Relaxed point defects in LaBaWNaO6 (P21)

Each is one defect in a periodic cell, named by the atoms that it adds and removes. Nearby atoms may have rearranged, and its site needn't be the most stable one. Unless it was free, the lattice is the bulk crystal's, which may come from another functional.

One O vacancy (Ba8La8Na8O47W8, net moment 2 μB), relaxed in r2SCAN+U:
79
Lattice="-11.5389 0 0.0044 -5.7374 5.8884 -8.3259 -11.4749 0 -16.6518" pbc="T T T"
Na -21.409 5.88 -22.879
Ba -24.371 5.607 -20.781
Ba -18.605 5.689 -20.785
O -22.523 4.23 -18.947
O -16.751 4.239 -18.895
Na -24.44 2.96 -18.726
Na -18.63 2.956 -18.66
W -21.586 5.858 -18.637
W -15.829 5.886 -18.629
O -20.45 1.505 -18.231
O -14.707 1.507 -18.19
O -19.99 4.823 -18.22
O -14.216 4.819 -18.219
O -22.113 5.624 -16.764
O -16.342 5.672 -16.753
La -18.797 0.185 -16.71
La -12.919 0.265 -16.663
La -21.56 3.179 -16.649
La -15.602 3.269 -16.61
O -12.373 2.688 -16.527
O -17.872 2.458 -16.385
O -20.182 1.837 -15.189
O -19.766 4.449 -15.145
O -13.88 4.478 -15.082
O -14.42 1.837 -15.022
W -18.6 3.027 -14.716
W -12.823 2.904 -14.608
Na -21.526 0.044 -14.546
O -11.886 1.275 -14.364
O -16.905 3.864 -14.445
O -11.252 3.933 -14.448
O -18.733 2.644 -12.898
O -13.189 3.025 -12.765
Ba -9.995 2.77 -12.465
Ba -12.866 5.725 -12.5
Ba -18.611 5.825 -12.508
Ba -15.778 2.852 -12.34
O -15.503 0.14 -12.18
O -9.695 0.097 -12.158
O -11.031 4.234 -10.589
O -16.913 4.318 -10.577
O -17.428 1.009 -10.483
O -11.646 1.051 -10.508
Na -7.165 2.941 -10.392
Na -12.916 2.974 -10.424
W -10.086 5.864 -10.31
O -14.788 1.553 -9.861
O -9.012 1.55 -9.858
O -14.328 4.737 -9.946
O -8.516 4.767 -9.858
O -16.342 5.725 -8.44
O -10.622 5.683 -8.426
La -7.178 0.337 -8.343
La -12.974 0.465 -8.314
La -15.76 3.259 -8.253
La -10.044 3.265 -8.254
O -6.583 2.748 -8.197
O -12.392 2.845 -8.232
O -14.521 1.844 -6.761
O -14.028 4.547 -6.763
O -8.672 1.858 -6.743
O -8.187 4.489 -6.745
W -7.1 2.934 -6.306
W -12.909 2.966 -6.288
Na -15.814 0.005 -6.246
Na -10.012 0.004 -6.243
O -11.844 1.321 -6.054
O -6.146 1.3 -6.061
O -5.557 4.004 -6.11
O -11.325 4.11 -6.086
O -7.473 3.008 -4.453
O -13.285 2.914 -4.402
Ba -4.337 2.734 -4.152
Ba -10.102 2.755 -4.219
O -9.746 0.042 -3.866
O -3.928 0.031 -3.844
O -5.88 1.038 -2.238
O -11.639 1.114 -2.211
W -10.14 0.005 -2.015
